Relaxed structures: R3m MoS2(0001) on I-42d CuGaSe2(101)

8 cells of MoS2(0001) on 2 of CuGaSe2(101), with [10-10] along [010]; the film is strained by +1.7% and −2.6% in the plane and +0.7% along its normal. The learned potential PET-MAD placed the film on the substrate, for up to three pairs of terminations. DFT then relaxed up to 6 Å on each side of the interface, with the rest of the substrate held and the rest of the film rigid, and the same atoms of each slab alone.

The interface (20 Cu, 20 Ga, 32 Mo, 64 S and 40 Se atoms), relaxed in r2SCAN+rVV10:
176
Lattice="5.5943 0 0 0 12.3769 0 0 0 61.44" pbc="T T F"
Se 4.212 5.305 6.678
Se 1.415 11.493 6.678
Se 1.314 2.914 7.689
Se 4.111 9.103 7.689
Ga 2.404 0.838 7.867
Ga 5.201 7.027 7.867
Ga 2.785 4.657 8.463
Ga 5.582 10.845 8.463
Se 4.281 0.423 9.242
Se 1.484 6.612 9.242
Cu 0.112 2.336 9.683
Cu 2.91 8.524 9.683
Se 4.198 4.105 10.38
Se 1.401 10.294 10.38
Cu 5.562 5.978 10.996
Cu 2.765 12.167 10.996
Se 1.393 1.666 11.614
Se 4.191 7.855 11.614
Ga 2.797 3.527 12.255
Ga 0 9.715 12.255
Se 1.377 5.39 12.879
Se 4.174 11.579 12.879
Ga 0 1.065 13.502
Ga 2.797 7.253 13.502
Se 4.196 2.938 14.145
Se 1.399 9.126 14.145
Cu 0 4.791 14.75
Cu 2.797 10.98 14.75
Se 1.42 0.466 15.374
Se 4.217 6.654 15.374
Cu 2.797 2.329 15.997
Cu 0 8.518 15.997
Se 1.399 4.183 16.602
Se 4.196 10.371 16.602
Ga 2.797 6.055 17.245
Ga 0 12.244 17.245
Se 4.174 1.73 17.869
Se 1.377 7.919 17.869
Ga 0 3.593 18.493
Ga 2.797 9.782 18.493
Se 4.196 5.466 19.136
Se 1.399 11.655 19.136
Cu 2.797 1.131 19.74
Cu 0 7.32 19.74
Se 1.42 2.994 20.364
Se 4.217 9.183 20.364
Cu 2.797 4.858 20.988
Cu 0 11.046 20.988
Se 4.196 0.523 21.592
Se 1.399 6.711 21.592
Ga 0 2.396 22.235
Ga 2.797 8.584 22.235
Se 4.174 4.259 22.859
Se 1.377 10.447 22.859
Ga 0 6.122 23.483
Ga 2.797 12.31 23.483
Se 1.399 1.806 24.126
Se 4.196 7.995 24.126
Cu 2.797 3.66 24.73
Cu 0 9.848 24.73
Se 1.42 5.523 25.354
Se 4.217 11.711 25.354
Cu 0.009 1.191 25.994
Cu 2.776 7.391 25.961
Se 1.418 9.275 26.548
Se 4.197 3.059 26.556
Ga 0.014 4.893 27.227
Ga 2.825 11.1 27.259
Se 4.258 6.824 27.746
Se 1.444 0.618 27.836
Ga 2.881 2.476 28.508
Ga 0.087 8.673 28.464
Se 1.408 4.327 29.151
Cu 2.544 6.383 29.188
Se 4.21 10.509 29.212
Cu 5.289 0.241 29.305
Se 1.204 7.862 30.346
Se 4.104 1.889 30.419
Cu 2.863 9.396 30.801
Cu 5.505 3.719 30.915
S 5.562 4.514 33.044
S 2.762 2.999 33.129
S 2.775 6.105 33.074
S 5.547 7.658 33.12
S 2.808 9.245 33.085
S 5.588 10.763 33.108
S 2.789 12.302 33.127
S 5.594 1.437 33.153
Mo 3.71 4.559 34.65
Mo 0.92 6.103 34.63
Mo 3.727 1.467 34.688
Mo 0.925 3.005 34.681
Mo 3.717 7.651 34.655
Mo 0.925 9.2 34.653
Mo 3.745 10.762 34.687
Mo 0.945 12.284 34.702
S 2.78 3.028 36.236
S 5.565 4.572 36.2
S 2.761 6.108 36.202
S 5.574 7.643 36.207
S 2.779 9.195 36.213
S 5.592 10.728 36.242
S 5.584 1.465 36.252
S 2.797 12.296 36.256
S 1.795 1.469 39.318
S 4.592 3.016 39.318
S 1.795 4.563 39.318
S 4.592 6.111 39.318
S 1.795 7.658 39.318
S 4.592 9.205 39.318
S 1.795 10.752 39.318
S 4.592 12.299 39.318
Mo 5.535 1.468 40.877
Mo 2.738 3.015 40.877
Mo 5.535 4.562 40.877
Mo 2.738 6.109 40.877
Mo 5.535 7.657 40.877
Mo 2.738 9.204 40.877
Mo 5.535 10.751 40.877
Mo 2.738 12.298 40.877
S 1.796 1.468 42.436
S 4.593 3.015 42.436
S 1.796 4.562 42.436
S 4.593 6.109 42.436
S 1.796 7.657 42.436
S 4.593 9.204 42.436
S 1.796 10.751 42.436
S 4.593 12.298 42.436
S 3.66 1.469 45.565
S 0.863 3.016 45.565
S 3.66 4.563 45.565
S 0.863 6.111 45.565
S 3.66 7.658 45.565
S 0.863 9.205 45.565
S 3.66 10.752 45.565
S 0.863 12.299 45.565
Mo 1.806 1.468 47.124
Mo 4.603 3.015 47.124
Mo 1.806 4.562 47.124
Mo 4.603 6.109 47.124
Mo 1.806 7.657 47.124
Mo 4.603 9.204 47.124
Mo 1.806 10.751 47.124
Mo 4.603 12.298 47.124
S 3.66 1.468 48.683
S 0.863 3.015 48.683
S 3.66 4.562 48.683
S 0.863 6.109 48.683
S 3.66 7.657 48.683
S 0.863 9.204 48.683
S 3.66 10.751 48.683
S 0.863 12.298 48.683
S 5.496 1.472 51.718
S 2.698 3.019 51.718
S 5.496 4.566 51.718
S 2.698 6.114 51.718
S 5.496 7.661 51.718
S 2.698 9.208 51.718
S 5.496 10.755 51.718
S 2.698 12.302 51.718
Mo 3.642 1.469 53.275
Mo 0.845 3.017 53.275
Mo 3.642 4.564 53.275
Mo 0.845 6.111 53.275
Mo 3.642 7.658 53.275
Mo 0.845 9.205 53.275
Mo 3.642 10.752 53.275
Mo 0.845 12.299 53.275
S 5.496 1.47 54.834
S 2.699 3.017 54.834
S 5.496 4.564 54.834
S 2.699 6.111 54.834
S 5.496 7.658 54.834
S 2.699 9.206 54.834
S 5.496 10.753 54.834
S 2.699 12.3 54.834

The strained slab of R3m MoS2(0001) alone (32 Mo and 64 S atoms), relaxed in r2SCAN+rVV10:
96
Lattice="5.5943 0 0 0 12.3769 0 0 0 35.84" pbc="T T F"
S 0.006 1.474 7.083
S 2.803 3.022 7.083
S 0.006 4.569 7.084
S 2.803 6.116 7.083
S 0.006 7.663 7.083
S 2.803 9.211 7.083
S 0.006 10.758 7.083
S 2.803 12.305 7.083
Mo 3.745 1.474 8.641
Mo 0.948 3.021 8.641
Mo 3.745 4.568 8.642
Mo 0.948 6.115 8.642
Mo 3.745 7.662 8.641
Mo 0.948 9.21 8.642
Mo 3.745 10.757 8.641
Mo 0.948 12.304 8.641
S 0.005 1.475 10.199
S 2.801 3.022 10.199
S 0.004 4.569 10.199
S 2.801 6.117 10.199
S 0.004 7.664 10.198
S 2.802 9.21 10.199
S 0.005 10.758 10.199
S 2.802 12.305 10.199
S 1.845 1.48 13.241
S 4.642 3.027 13.241
S 1.845 4.574 13.241
S 4.642 6.121 13.241
S 1.845 7.668 13.241
S 4.642 9.215 13.241
S 1.845 10.762 13.241
S 4.642 12.309 13.241
Mo 5.585 1.478 14.8
Mo 2.788 3.026 14.8
Mo 5.585 4.573 14.8
Mo 2.788 6.12 14.8
Mo 5.585 7.667 14.8
Mo 2.788 9.214 14.8
Mo 5.585 10.761 14.8
Mo 2.788 12.308 14.8
S 1.845 1.478 16.359
S 4.643 3.026 16.359
S 1.845 4.573 16.359
S 4.643 6.12 16.359
S 1.845 7.667 16.359
S 4.643 9.214 16.359
S 1.845 10.761 16.359
S 4.643 12.308 16.359
S 3.71 1.48 19.488
S 0.913 3.027 19.488
S 3.71 4.574 19.488
S 0.913 6.121 19.488
S 3.71 7.668 19.488
S 0.913 9.215 19.488
S 3.71 10.762 19.488
S 0.913 12.309 19.488
Mo 1.856 1.478 21.047
Mo 4.653 3.026 21.047
Mo 1.856 4.573 21.047
Mo 4.653 6.12 21.047
Mo 1.856 7.667 21.047
Mo 4.653 9.214 21.047
Mo 1.856 10.761 21.047
Mo 4.653 12.308 21.047
S 3.71 1.478 22.606
S 0.913 3.026 22.606
S 3.71 4.573 22.606
S 0.913 6.12 22.606
S 3.71 7.667 22.606
S 0.913 9.214 22.606
S 3.71 10.761 22.606
S 0.913 12.308 22.606
S 5.545 1.483 25.64
S 2.748 3.03 25.64
S 5.545 4.577 25.64
S 2.748 6.124 25.64
S 5.545 7.671 25.64
S 2.748 9.218 25.64
S 5.545 10.765 25.64
S 2.748 12.312 25.64
Mo 3.692 1.48 27.198
Mo 0.895 3.027 27.198
Mo 3.692 4.574 27.198
Mo 0.895 6.121 27.198
Mo 3.692 7.668 27.198
Mo 0.895 9.216 27.198
Mo 3.692 10.763 27.198
Mo 0.895 12.31 27.198
S 5.546 1.481 28.757
S 2.749 3.028 28.757
S 5.546 4.575 28.757
S 2.749 6.122 28.757
S 5.546 7.669 28.757
S 2.749 9.216 28.757
S 5.546 10.763 28.757
S 2.749 12.31 28.757

The interface (20 Cu, 20 Ga, 32 Mo, 64 S and 40 Se atoms), relaxed in r2SCAN+rVV10:
176
Lattice="5.5943 0 0 0 12.3769 0 0 0 64" pbc="T T F"
Se 3.815 1.667 7.714
Se 1.018 7.855 7.714
Cu 5.514 0.382 8.404
Cu 2.717 6.571 8.404
Cu 5.272 2.949 8.999
Cu 2.475 9.137 8.999
Se 4.3 5.226 9.297
Se 1.503 11.415 9.297
Ga 2.882 1.01 9.805
Ga 0.085 7.199 9.805
Se 1.42 2.841 10.55
Se 4.217 9.029 10.55
Ga 2.802 4.752 11.147
Ga 0.004 10.941 11.147
Se 4.192 0.419 11.785
Se 1.395 6.607 11.785
Cu 5.589 2.265 12.389
Cu 2.792 8.454 12.389
Se 4.217 4.126 13.012
Se 1.42 10.314 13.012
Cu 0 5.989 13.636
Cu 2.797 12.177 13.636
Se 1.399 1.654 14.241
Se 4.196 7.842 14.241
Ga 2.797 3.527 14.884
Ga 0 9.715 14.884
Se 1.377 5.39 15.508
Se 4.174 11.579 15.508
Ga 0 1.065 16.131
Ga 2.797 7.253 16.131
Se 4.196 2.938 16.774
Se 1.399 9.126 16.774
Cu 0 4.791 17.379
Cu 2.797 10.98 17.379
Se 1.42 0.466 18.003
Se 4.217 6.654 18.003
Cu 2.797 2.329 18.626
Cu 0 8.518 18.626
Se 1.399 4.183 19.231
Se 4.196 10.371 19.231
Ga 2.797 6.055 19.874
Ga 0 12.244 19.874
Se 4.174 1.73 20.498
Se 1.377 7.919 20.498
Ga 0 3.593 21.122
Ga 2.797 9.782 21.122
Se 4.196 5.466 21.765
Se 1.399 11.655 21.765
Cu 2.797 1.131 22.369
Cu 0 7.32 22.369
Se 1.42 2.994 22.993
Se 4.217 9.183 22.993
Cu 2.797 4.858 23.617
Cu 0 11.046 23.617
Se 4.196 0.523 24.221
Se 1.399 6.711 24.221
Ga 0 2.396 24.864
Ga 2.797 8.584 24.864
Se 4.174 4.259 25.488
Se 1.377 10.447 25.488
Ga 0 6.122 26.112
Ga 2.797 12.31 26.112
Se 1.4 1.796 26.76
Se 4.194 7.982 26.761
Cu 2.788 3.665 27.378
Cu 5.582 9.851 27.375
Se 1.41 5.539 27.98
Se 4.206 11.726 27.982
Cu 0.122 1.107 28.693
Cu 2.917 7.299 28.698
Se 4.3 3.018 29.119
Se 1.498 9.211 29.121
Ga 5.581 4.988 29.88
Ga 2.784 11.178 29.884
Ga 2.424 2.597 30.482
Ga 5.217 8.792 30.488
Se 1.318 0.535 30.687
Se 4.118 6.723 30.688
Se 1.47 4.368 31.616
Se 4.226 10.533 31.645
S 5.543 0.58 34.614
S 2.748 2.131 34.616
S 5.532 3.673 34.633
S 2.757 5.226 34.635
S 5.552 6.766 34.618
S 2.754 8.313 34.615
S 5.558 9.855 34.629
S 2.742 11.414 34.622
Mo 3.692 0.581 36.178
Mo 0.892 2.126 36.178
Mo 3.69 3.674 36.191
Mo 0.896 5.219 36.182
Mo 3.7 6.771 36.185
Mo 0.903 8.312 36.185
Mo 3.695 9.864 36.173
Mo 0.895 11.411 36.181
S 5.542 0.58 37.736
S 2.743 2.123 37.739
S 5.546 3.672 37.743
S 2.749 5.225 37.744
S 5.551 6.766 37.741
S 2.756 8.32 37.739
S 5.546 9.862 37.737
S 2.749 11.409 37.735
S 1.761 0.578 40.837
S 4.558 2.125 40.837
S 1.761 3.672 40.837
S 4.558 5.219 40.837
S 1.761 6.766 40.837
S 4.558 8.313 40.837
S 1.761 9.86 40.837
S 4.558 11.408 40.837
Mo 5.501 0.577 42.396
Mo 2.704 2.124 42.396
Mo 5.501 3.671 42.396
Mo 2.704 5.218 42.396
Mo 5.501 6.765 42.396
Mo 2.704 8.312 42.396
Mo 5.501 9.859 42.396
Mo 2.704 11.406 42.396
S 1.761 0.577 43.955
S 4.558 2.124 43.955
S 1.761 3.671 43.955
S 4.558 5.218 43.955
S 1.761 6.765 43.955
S 4.558 8.312 43.955
S 1.761 9.859 43.955
S 4.558 11.406 43.955
S 3.625 0.578 47.084
S 0.828 2.125 47.084
S 3.625 3.672 47.084
S 0.828 5.219 47.084
S 3.625 6.766 47.084
S 0.828 8.313 47.084
S 3.625 9.86 47.084
S 0.828 11.408 47.084
Mo 1.771 0.577 48.643
Mo 4.568 2.124 48.643
Mo 1.771 3.671 48.643
Mo 4.568 5.218 48.643
Mo 1.771 6.765 48.643
Mo 4.568 8.312 48.643
Mo 1.771 9.859 48.643
Mo 4.568 11.406 48.643
S 3.626 0.577 50.202
S 0.829 2.124 50.202
S 3.626 3.671 50.202
S 0.829 5.218 50.202
S 3.626 6.765 50.202
S 0.829 8.312 50.202
S 3.626 9.859 50.202
S 0.829 11.406 50.202
S 5.461 0.581 53.236
S 2.664 2.128 53.236
S 5.461 3.675 53.236
S 2.664 5.222 53.236
S 5.461 6.769 53.236
S 2.664 8.316 53.236
S 5.461 9.863 53.236
S 2.664 11.411 53.236
Mo 3.608 0.578 54.794
Mo 0.81 2.125 54.794
Mo 3.608 3.672 54.794
Mo 0.81 5.219 54.794
Mo 3.608 6.766 54.794
Mo 0.81 8.313 54.794
Mo 3.608 9.861 54.794
Mo 0.81 11.408 54.794
S 5.461 0.579 56.353
S 2.664 2.126 56.353
S 5.461 3.673 56.353
S 2.664 5.22 56.353
S 5.461 6.767 56.353
S 2.664 8.314 56.353
S 5.461 9.861 56.353
S 2.664 11.408 56.353
